Relaxed surfaces of SrSnO3 (Pnma)

Miller indices refer to the conventional cell with roughly a = 5.7 Å, b = 8.1 Å, c = 5.7 Å. A slab's termination, or an adsorbate's site, needn't be the most stable one. Unless it was free, the lattice is the bulk crystal's, which may come from another functional.

A (010) slab (12 O, 4 Sn and 4 Sr atoms), relaxed in r2SCAN:
20
Lattice="5.7217 0 0 0 5.7302 0 0 0 23.4855" pbc="T T F"
O 5.284 0.069 7.649
Sr 2.961 5.609 7.909
O 1.478 4.192 9.334
O 1.735 1.275 9.436
Sn 0.045 0.035 9.529
Sn 2.844 2.868 9.956
O 4.151 4.417 9.986
O 4.374 1.538 10.11
O 0.445 5.656 11.572
Sr 5.656 2.992 11.713
Sr 2.927 0.127 11.773
O 2.415 2.791 11.913
O 4.209 4.403 13.376
Sn 0.017 0.003 13.53
O 4.431 1.551 13.5
Sn 2.816 2.9 13.956
O 1.126 4.141 14.049
O 1.383 1.327 14.151
Sr 5.621 2.744 15.577
O 3.299 2.934 15.836

A (010) slab with OH added as an adsorbate (1 H, 13 O, 4 Sn and 4 Sr atoms, net moment 1 μB), relaxed in r2SCAN with the first 12 atoms held:
22
Lattice="5.7217 0 0 0 5.7302 0 0 0 23.4855" pbc="T T F"
O 5.284 0.069 6.399
Sr 2.961 5.609 6.659
O 1.478 4.192 8.084
O 1.735 1.275 8.186
Sn 0.045 0.035 8.279
Sn 2.844 2.868 8.706
O 4.151 4.417 8.736
O 4.374 1.538 8.86
O 0.445 5.656 10.322
Sr 2.927 0.127 10.523
Sr 5.656 2.992 10.463
O 2.415 2.791 10.663
O 4.209 4.396 12.165
O 4.503 1.619 12.263
Sn 0.047 5.719 12.461
Sn 2.872 2.889 12.601
O 1.215 4.087 12.759
O 1.554 1.314 12.86
Sr 0.043 2.697 14.364
O 5.332 0.019 14.534
O 3.166 2.866 14.64
H 4.368 5.699 14.573

A (010) slab (12 O, 4 Sn and 4 Sr atoms), relaxed in HSE06+D4 with the first 12 atoms held:
20
Lattice="5.7217 0 0 0 5.7302 0 0 0 23.4855" pbc="T T F"
O 5.284 0.069 6.399
Sr 2.961 5.609 6.659
O 1.478 4.192 8.084
O 1.735 1.275 8.186
Sn 0.045 0.035 8.279
Sn 2.844 2.868 8.706
O 4.151 4.417 8.736
O 4.374 1.538 8.86
O 0.445 5.656 10.322
Sr 2.927 0.127 10.523
Sr 5.656 2.992 10.463
O 2.415 2.791 10.663
O 4.215 4.402 12.109
O 4.421 1.542 12.228
Sn 0.013 0.006 12.26
Sn 2.81 2.904 12.685
O 1.13 4.159 12.79
O 1.36 1.344 12.876
Sr 5.609 2.755 14.282
O 3.306 2.934 14.55

A (010) slab with OH added as an adsorbate (1 H, 13 O, 4 Sn and 4 Sr atoms, net moment 1 μB), relaxed in HSE06+D4 with the first 12 atoms held:
22
Lattice="5.7217 0 0 0 5.7302 0 0 0 23.4855" pbc="T T F"
O 5.284 0.069 6.399
Sr 2.961 5.609 6.659
O 1.478 4.192 8.084
O 1.735 1.275 8.186
Sn 0.045 0.035 8.279
Sn 2.844 2.868 8.706
O 4.151 4.417 8.736
O 4.374 1.538 8.86
O 0.445 5.656 10.322
Sr 2.927 0.127 10.523
Sr 5.656 2.992 10.463
O 2.415 2.791 10.663
O 4.22 4.393 12.167
O 4.503 1.623 12.263
Sn 0.061 5.722 12.433
Sn 2.874 2.892 12.572
O 1.237 4.1 12.757
O 1.558 1.326 12.851
Sr 0.056 2.689 14.305
O 5.339 0.037 14.498
H 4.379 5.708 14.529
O 3.178 2.881 14.643
